Relaxed structures from a DFT study of these cases:
- WOCl4 adsorbed on bare W(110)
- the reaction WOCl4 → WOCl* + Cl* + Cl* + Cl* (in which further bonds part too) on bare W(110)
- the reaction WOCl4 → WCl4* + O* on bare W(110)

They can include metastable forms and reference structures, such as a clean host or a free molecule. Learned potentials proposed many of the starting structures, and made any amorphous part.

A slab (Cl4OW65), relaxed in r2SCAN+rVV10 with the first 32 atoms held:
70
Lattice="10.9511 0 0 -3.6504 10.3248 0 0 0 25" pbc="T T F"
W 0.913 1.291 6
W 3.65 1.291 6
W 6.388 1.291 6
W 9.126 1.291 6
W 0 3.872 6
W 2.738 3.872 6
W 5.476 3.872 6
W 8.213 3.872 6
W -0.913 6.453 6
W 1.825 6.453 6
W 4.563 6.453 6
W 7.301 6.453 6
W -1.825 9.034 6
W 0.913 9.034 6
W 3.65 9.034 6
W 6.388 9.034 6
W 0 0 8.235
W 2.738 0 8.235
W 5.476 0 8.235
W 8.213 0 8.235
W -0.913 2.581 8.235
W 1.825 2.581 8.235
W 4.563 2.581 8.235
W 7.301 2.581 8.235
W -1.825 5.162 8.235
W 0.913 5.162 8.235
W 3.65 5.162 8.235
W 6.388 5.162 8.235
W -2.738 7.744 8.235
W 0 7.744 8.235
W 2.738 7.744 8.235
W 5.476 7.744 8.235
W 4.579 6.487 10.442
W 0.907 1.281 10.468
W 3.631 1.302 10.49
W 6.365 1.302 10.489
W 9.114 1.293 10.475
W 0.013 3.862 10.486
W 2.736 3.871 10.486
W 5.476 3.87 10.466
W 8.217 3.87 10.476
W -0.898 6.442 10.483
W 7.31 6.445 10.473
W 1.84 6.457 10.489
W -1.822 9.024 10.466
W 0.915 9.037 10.487
W 6.39 9.042 10.485
W 3.641 9.051 10.469
W 7.284 2.583 12.627
W 9.993 2.567 12.616
W -1.817 5.165 12.634
W 3.757 5.153 12.605
W 6.401 5.171 12.628
W 5.487 7.748 12.601
W 8.214 7.727 12.644
W -0.064 7.773 12.621
W -0.923 10.293 12.63
W 1.813 10.304 12.635
W 4.531 10.311 12.638
W 7.273 10.3 12.598
W 1.791 2.525 12.723
W 2.721 7.745 12.695
W 4.534 2.595 12.796
W 0.906 5.132 12.791
O 2.588 6.141 13.98
W 2.68 4.233 14.822
Cl 1.496 2.162 15.175
Cl 4.606 2.725 15.231
Cl 0.379 5.155 15.238
Cl 3.422 5.245 16.774

A slab (Cl4OW65), relaxed in r2SCAN+rVV10 with the first 32 atoms held:
70
Lattice="10.9511 0 0 -3.6504 10.3248 0 0 0 25" pbc="T T F"
W 0.913 1.291 6
W 3.65 1.291 6
W 6.388 1.291 6
W 9.126 1.291 6
W 0 3.872 6
W 2.738 3.872 6
W 5.476 3.872 6
W 8.213 3.872 6
W -0.913 6.453 6
W 1.825 6.453 6
W 4.563 6.453 6
W 7.301 6.453 6
W -1.825 9.034 6
W 0.913 9.034 6
W 3.65 9.034 6
W 6.388 9.034 6
W 0 0 8.235
W 2.738 0 8.235
W 5.476 0 8.235
W 8.213 0 8.235
W -0.913 2.581 8.235
W 1.825 2.581 8.235
W 4.563 2.581 8.235
W 7.301 2.581 8.235
W -1.825 5.162 8.235
W 0.913 5.162 8.235
W 3.65 5.162 8.235
W 6.388 5.162 8.235
W -2.738 7.744 8.235
W 0 7.744 8.235
W 2.738 7.744 8.235
W 5.476 7.744 8.235
W 4.552 6.438 10.447
W 0.932 1.321 10.458
W 3.662 1.29 10.48
W 6.417 1.269 10.492
W 9.141 1.284 10.497
W -0.002 3.88 10.478
W 2.754 3.878 10.466
W 5.487 3.856 10.466
W 8.211 3.873 10.466
W -0.935 6.466 10.477
W 1.81 6.453 10.467
W 7.286 6.466 10.481
W -1.833 9.049 10.481
W 0.918 9.032 10.477
W 3.658 9.018 10.484
W 6.384 9.039 10.495
W 1.862 2.572 12.641
W 4.558 2.551 12.637
W 7.306 2.56 12.644
W 9.979 2.648 12.63
W 3.625 5.131 12.571
W 6.392 5.097 12.603
W -1.825 5.167 12.625
W 0.895 5.182 12.613
W -0.001 7.746 12.63
W 2.703 7.742 12.623
W -0.849 10.29 12.627
W 5.434 7.66 12.659
W -3.588 10.31 12.697
W 1.849 10.323 12.652
W 8.169 7.769 12.797
W 4.576 10.307 12.887
Cl 0.36 1.884 14.51
O 4.893 10.205 14.846
W 6.411 9.135 14.852
Cl 4.989 7.23 15.075
Cl 8.276 7.31 15.191
Cl -3.528 9.976 16.738

A slab (Cl4OW65), relaxed in r2SCAN+rVV10 with the first 32 atoms held:
70
Lattice="10.9511 0 0 -3.6504 10.3248 0 0 0 25" pbc="T T F"
W 0.913 1.291 6
W 3.65 1.291 6
W 6.388 1.291 6
W 9.126 1.291 6
W 0 3.872 6
W 2.738 3.872 6
W 5.476 3.872 6
W 8.213 3.872 6
W -0.913 6.453 6
W 1.825 6.453 6
W 4.563 6.453 6
W 7.301 6.453 6
W -1.825 9.034 6
W 0.913 9.034 6
W 3.65 9.034 6
W 6.388 9.034 6
W 0 0 8.235
W 2.738 0 8.235
W 5.476 0 8.235
W 8.213 0 8.235
W -0.913 2.581 8.235
W 1.825 2.581 8.235
W 4.563 2.581 8.235
W 7.301 2.581 8.235
W -1.825 5.162 8.235
W 0.913 5.162 8.235
W 3.65 5.162 8.235
W 6.388 5.162 8.235
W -2.738 7.744 8.235
W 0 7.744 8.235
W 2.738 7.744 8.235
W 5.476 7.744 8.235
W 4.58 6.47 10.445
W 0.902 1.278 10.475
W 3.631 1.296 10.493
W 6.376 1.296 10.479
W 9.123 1.289 10.486
W 0.011 3.861 10.495
W 2.736 3.878 10.498
W 5.484 3.867 10.47
W 8.211 3.876 10.473
W -0.897 6.444 10.48
W 1.841 6.459 10.493
W 7.319 6.451 10.458
W -1.828 9.032 10.474
W 0.914 9.038 10.485
W 3.641 9.045 10.468
W 6.386 9.022 10.464
W 7.303 2.528 12.629
W 9.968 2.593 12.638
W 3.741 5.19 12.588
W 9.114 5.155 12.629
W -2.734 7.747 12.632
W -0.061 7.778 12.621
W 5.49 7.768 12.579
W -3.636 10.296 12.647
W -0.87 10.308 12.646
W 1.826 10.32 12.644
W 4.528 10.302 12.625
W 4.539 2.569 12.738
W 6.408 5.152 12.656
W 2.726 7.74 12.709
W 1.85 2.596 12.769
W 0.862 5.169 12.799
O 2.517 6.112 13.999
Cl 0.238 1.568 14.541
W 2.617 4.164 14.734
Cl 5.105 4.19 14.771
Cl 0.399 4.871 15.318
Cl 2.791 2.808 16.584

A slab (Cl4OW65), relaxed in r2SCAN+rVV10 with the first 32 atoms held:
70
Lattice="10.9511 0 0 -3.6504 10.3248 0 0 0 25" pbc="T T F"
W 0.913 1.291 6
W 3.65 1.291 6
W 6.388 1.291 6
W 9.126 1.291 6
W 0 3.872 6
W 2.738 3.872 6
W 5.476 3.872 6
W 8.213 3.872 6
W -0.913 6.453 6
W 1.825 6.453 6
W 4.563 6.453 6
W 7.301 6.453 6
W -1.825 9.034 6
W 0.913 9.034 6
W 3.65 9.034 6
W 6.388 9.034 6
W 0 0 8.235
W 2.738 0 8.235
W 5.476 0 8.235
W 8.213 0 8.235
W -0.913 2.581 8.235
W 1.825 2.581 8.235
W 4.563 2.581 8.235
W 7.301 2.581 8.235
W -1.825 5.162 8.235
W 0.913 5.162 8.235
W 3.65 5.162 8.235
W 6.388 5.162 8.235
W -2.738 7.744 8.235
W 0 7.744 8.235
W 2.738 7.744 8.235
W 5.476 7.744 8.235
W 0.904 1.295 10.473
W 3.642 1.279 10.459
W 6.365 1.277 10.485
W 9.13 1.302 10.473
W -0.011 3.873 10.473
W 2.745 3.862 10.478
W 5.484 3.867 10.495
W 8.207 3.895 10.486
W 1.831 6.437 10.458
W 4.575 6.444 10.49
W -0.906 6.468 10.466
W 7.311 6.467 10.464
W -1.823 9.038 10.472
W 0.923 9.029 10.487
W 3.648 9.034 10.486
W 6.383 9.044 10.47
W 1.784 2.58 12.619
W 0.906 5.172 12.602
W -2.735 7.75 12.619
W -0.014 7.738 12.623
W 5.528 7.74 12.625
W -0.914 10.312 12.614
W 7.273 10.318 12.637
W 5.415 0.02 12.68
W -0.869 2.542 12.667
W 4.588 2.543 12.712
W 7.308 2.574 12.682
W -1.825 5.183 12.659
W 3.593 5.186 12.664
W 2.748 7.701 12.671
W 4.586 10.309 12.662
W 6.37 5.244 12.776
Cl 3.093 9.376 14.546
Cl 8.862 3.505 14.642
W 6.031 3.269 14.831
O 6.365 5.068 14.765
Cl 3.604 3.578 14.881
Cl 6.315 1.807 16.563

A slab (Cl4OW65), relaxed in r2SCAN+rVV10 with the first 32 atoms held:
70
Lattice="10.9511 0 0 -3.6504 10.3248 0 0 0 25" pbc="T T F"
W 0.913 1.291 6
W 3.65 1.291 6
W 6.388 1.291 6
W 9.126 1.291 6
W 0 3.872 6
W 2.738 3.872 6
W 5.476 3.872 6
W 8.213 3.872 6
W -0.913 6.453 6
W 1.825 6.453 6
W 4.563 6.453 6
W 7.301 6.453 6
W -1.825 9.034 6
W 0.913 9.034 6
W 3.65 9.034 6
W 6.388 9.034 6
W 0 0 8.235
W 2.738 0 8.235
W 5.476 0 8.235
W 8.213 0 8.235
W -0.913 2.581 8.235
W 1.825 2.581 8.235
W 4.563 2.581 8.235
W 7.301 2.581 8.235
W -1.825 5.162 8.235
W 0.913 5.162 8.235
W 3.65 5.162 8.235
W 6.388 5.162 8.235
W -2.738 7.744 8.235
W 0 7.744 8.235
W 2.738 7.744 8.235
W 5.476 7.744 8.235
W 3.639 9.019 10.447
W 0.905 1.305 10.481
W 3.656 1.288 10.478
W 6.395 1.275 10.484
W 9.122 1.296 10.494
W 0.02 3.902 10.458
W 2.75 3.871 10.48
W 5.504 3.851 10.492
W 8.229 3.866 10.497
W 4.575 6.438 10.466
W -0.915 6.461 10.478
W 1.842 6.459 10.466
W 7.299 6.454 10.465
W -1.847 9.047 10.478
W 0.898 9.034 10.467
W 6.373 9.048 10.481
W 2.737 0.002 12.631
W 1.888 2.546 12.627
W 3.646 5.131 12.637
W 6.393 5.141 12.644
W 0.95 5.153 12.64
W 9.066 5.23 12.629
W -2.738 7.748 12.625
W 2.713 7.711 12.57
W 5.479 7.678 12.603
W -0.017 7.763 12.613
W 1.791 10.324 12.625
W -0.85 2.567 12.699
W 4.588 2.58 12.651
W 4.523 10.241 12.656
W 10.905 0.024 12.799
W 7.314 2.565 12.888
Cl -0.55 4.465 14.508
O 7.629 2.463 14.844
W 9.146 1.387 14.851
Cl 4.055 9.816 15.068
Cl 7.346 9.889 15.196
Cl 10.157 2.238 16.734

A slab (Cl4OW65), relaxed in r2SCAN+rVV10 with the first 32 atoms held:
70
Lattice="10.9511 0 0 -3.6504 10.3248 0 0 0 25" pbc="T T F"
W 0.913 1.291 6
W 3.65 1.291 6
W 6.388 1.291 6
W 9.126 1.291 6
W 0 3.872 6
W 2.738 3.872 6
W 5.476 3.872 6
W 8.213 3.872 6
W -0.913 6.453 6
W 1.825 6.453 6
W 4.563 6.453 6
W 7.301 6.453 6
W -1.825 9.034 6
W 0.913 9.034 6
W 3.65 9.034 6
W 6.388 9.034 6
W 0 0 8.235
W 2.738 0 8.235
W 5.476 0 8.235
W 8.213 0 8.235
W -0.913 2.581 8.235
W 1.825 2.581 8.235
W 4.563 2.581 8.235
W 7.301 2.581 8.235
W -1.825 5.162 8.235
W 0.913 5.162 8.235
W 3.65 5.162 8.235
W 6.388 5.162 8.235
W -2.738 7.744 8.235
W 0 7.744 8.235
W 2.738 7.744 8.235
W 5.476 7.744 8.235
W 3.62 1.249 10.427
W 0.892 1.292 10.489
W 6.377 1.281 10.48
W 9.119 1.294 10.467
W 0.007 3.874 10.492
W 2.741 3.878 10.476
W 5.486 3.888 10.471
W 8.223 3.884 10.487
W -0.892 6.447 10.482
W 1.853 6.431 10.471
W 4.567 6.447 10.497
W 7.322 6.47 10.453
W -1.832 9.033 10.476
W 0.919 9.022 10.482
W 3.644 9.039 10.481
W 6.369 9.044 10.473
W 4.512 2.496 12.576
W 1.818 2.552 12.649
W -2.71 7.744 12.61
W -0.008 7.748 12.619
W 5.539 7.785 12.604
W -0.871 10.263 12.644
W 5.438 0.006 12.679
W 8.241 0.035 12.677
W 10.917 0.027 12.682
W 7.275 2.626 12.729
W 9.986 2.598 12.676
W 0.985 5.129 12.67
W 6.442 5.201 12.664
W 9.104 5.209 12.666
W 2.771 7.726 12.652
W 3.684 5.177 12.771
O 5.082 5.197 14.349
Cl 1.513 0.867 14.576
W 5.583 3.38 14.62
Cl -0.556 4.292 14.58
Cl 3.117 9.412 14.564
Cl 5.812 2.07 16.453

A slab (Cl4OW65), relaxed in r2SCAN+rVV10 with the first 32 atoms held:
70
Lattice="10.9511 0 0 -3.6504 10.3248 0 0 0 25" pbc="T T F"
W 0.913 1.291 6
W 3.65 1.291 6
W 6.388 1.291 6
W 9.126 1.291 6
W 0 3.872 6
W 2.738 3.872 6
W 5.475 3.872 6
W 8.213 3.872 6
W -0.913 6.453 6
W 1.825 6.453 6
W 4.563 6.453 6
W 7.301 6.453 6
W -1.825 9.034 6
W 0.913 9.034 6
W 3.65 9.034 6
W 6.388 9.034 6
W 0 0 8.235
W 2.738 0 8.235
W 5.476 0 8.235
W 8.213 0 8.235
W -0.913 2.581 8.235
W 1.825 2.581 8.235
W 4.563 2.581 8.235
W 7.301 2.581 8.235
W -1.825 5.162 8.235
W 0.913 5.162 8.235
W 3.65 5.162 8.235
W 6.388 5.162 8.235
W -2.738 7.744 8.235
W 0 7.744 8.235
W 2.738 7.744 8.235
W 5.475 7.744 8.235
W 0.919 1.283 10.478
W 3.672 1.318 10.454
W 6.403 1.283 10.474
W 9.139 1.28 10.48
W -0.002 3.868 10.475
W 2.729 3.882 10.482
W 5.476 3.88 10.488
W 8.219 3.86 10.467
W 7.28 6.439 10.456
W -0.934 6.462 10.477
W 1.819 6.466 10.476
W 4.546 6.467 10.471
W -1.831 9.033 10.464
W 0.906 9.048 10.492
W 3.646 9.039 10.494
W 6.399 9.023 10.501
W 2.757 0.044 12.637
W 8.221 0.007 12.639
W -0.898 2.587 12.633
W 4.63 2.578 12.621
W 7.31 2.572 12.635
W 6.379 5.148 12.58
W 9.111 5.119 12.612
W 0.833 5.211 12.616
W 2.723 7.725 12.636
W 0.022 0.034 12.74
W 1.816 2.641 12.664
W 3.615 5.172 12.695
W -0.033 7.716 12.716
W 5.431 7.741 12.652
W 8.168 7.711 12.714
W 1.844 10.319 12.694
O 3.272 3.489 13.836
W -1.695 9.069 14.722
Cl 3.923 0.368 14.888
Cl 7.559 7.37 15.152
Cl 0.187 0.256 15.287
Cl 0.05 7.54 15.26

A slab (Cl4OW65, net moment 0.4 μB), relaxed in r2SCAN+rVV10 with the first 32 atoms held:
70
Lattice="10.9511 0 0 -3.6504 10.3248 0 0 0 25" pbc="T T F"
W 0.913 1.291 6
W 3.65 1.291 6
W 6.388 1.291 6
W 9.126 1.291 6
W 0 3.872 6
W 2.738 3.872 6
W 5.476 3.872 6
W 8.213 3.872 6
W -0.913 6.453 6
W 1.825 6.453 6
W 4.563 6.453 6
W 7.301 6.453 6
W -1.825 9.034 6
W 0.913 9.034 6
W 3.65 9.034 6
W 6.388 9.034 6
W 0 0 8.235
W 2.738 0 8.235
W 5.476 0 8.235
W 8.213 0 8.235
W -0.913 2.581 8.235
W 1.825 2.581 8.235
W 4.563 2.581 8.235
W 7.301 2.581 8.235
W -1.825 5.162 8.235
W 0.913 5.162 8.235
W 3.65 5.162 8.235
W 6.388 5.162 8.235
W -2.738 7.744 8.235
W 0 7.744 8.235
W 2.738 7.744 8.235
W 5.476 7.744 8.235
W 7.273 6.429 10.443
W 0.926 1.286 10.48
W 3.66 1.308 10.469
W 6.402 1.282 10.468
W 9.137 1.284 10.474
W 0.001 3.867 10.475
W 2.73 3.881 10.484
W 5.473 3.874 10.492
W 8.22 3.86 10.464
W -0.924 6.466 10.475
W 1.817 6.47 10.482
W 4.547 6.465 10.472
W -1.824 9.04 10.467
W 0.895 9.048 10.496
W 3.653 9.028 10.491
W 6.388 9.025 10.492
W 5.506 0 12.637
W 8.226 0.007 12.635
W -0.902 2.594 12.63
W 4.631 2.557 12.62
W 7.313 2.575 12.636
W 6.396 5.136 12.583
W 9.126 5.121 12.609
W 0.83 5.227 12.615
W 2.729 7.723 12.638
W 8.173 7.703 12.626
W 0.012 0.046 12.703
W 2.761 0.039 12.728
W 1.824 2.638 12.671
W 3.628 5.171 12.694
W 5.436 7.747 12.689
W -0.046 7.745 12.768
O 3.28 3.493 13.832
W -2.015 8.983 14.74
Cl 6.956 7.35 14.869
Cl 10.828 0.19 15.242
Cl 3.211 0.437 15.18
Cl -0.208 7.524 15.312

A slab (Cl4OW65), relaxed in r2SCAN+rVV10 with the first 32 atoms held:
70
Lattice="10.9511 0 0 -3.6504 10.3248 0 0 0 25" pbc="T T F"
W 0.913 1.291 6
W 3.65 1.291 6
W 6.388 1.291 6
W 9.126 1.291 6
W 0 3.872 6
W 2.738 3.872 6
W 5.475 3.872 6
W 8.213 3.872 6
W -0.913 6.453 6
W 1.825 6.453 6
W 4.563 6.453 6
W 7.301 6.453 6
W -1.825 9.034 6
W 0.913 9.034 6
W 3.65 9.034 6
W 6.388 9.034 6
W 0 0 8.235
W 2.738 0 8.235
W 5.476 0 8.235
W 8.213 0 8.235
W -0.913 2.581 8.235
W 1.825 2.581 8.235
W 4.563 2.581 8.235
W 7.301 2.581 8.235
W -1.825 5.162 8.235
W 0.913 5.162 8.235
W 3.65 5.162 8.235
W 6.388 5.162 8.235
W -2.738 7.744 8.235
W 0 7.744 8.235
W 2.738 7.744 8.235
W 5.475 7.744 8.235
W 0.908 1.264 10.485
W 3.644 1.297 10.495
W 6.376 1.299 10.491
W 9.126 1.288 10.487
W 0.01 3.879 10.473
W 2.762 3.874 10.486
W 5.485 3.886 10.464
W 8.224 3.87 10.47
W -0.906 6.446 10.473
W 1.829 6.443 10.473
W 4.575 6.465 10.467
W 7.304 6.456 10.472
W -1.833 9.023 10.459
W 0.901 9.038 10.479
W 3.633 9.034 10.459
W 6.379 9.042 10.488
W 7.28 2.63 12.626
W 9.129 5.134 12.637
W 6.392 5.167 12.619
W 0.013 7.705 12.62
W 2.749 7.74 12.602
W 5.475 7.729 12.623
W 8.201 7.737 12.614
W 2.693 0.01 12.712
W 1.817 2.586 12.682
W 10.017 2.598 12.662
W 0.861 5.191 12.667
W 3.67 5.168 12.659
W -3.612 10.275 12.68
W 1.866 10.279 12.663
W 4.52 10.321 12.671
W 4.646 2.59 12.777
Cl 9.634 0.88 14.547
Cl 2.175 4.362 14.641
W 2.896 1.609 14.831
O 4.481 2.523 14.766
Cl 0.343 9.748 14.882
Cl 1.421 1.395 16.561
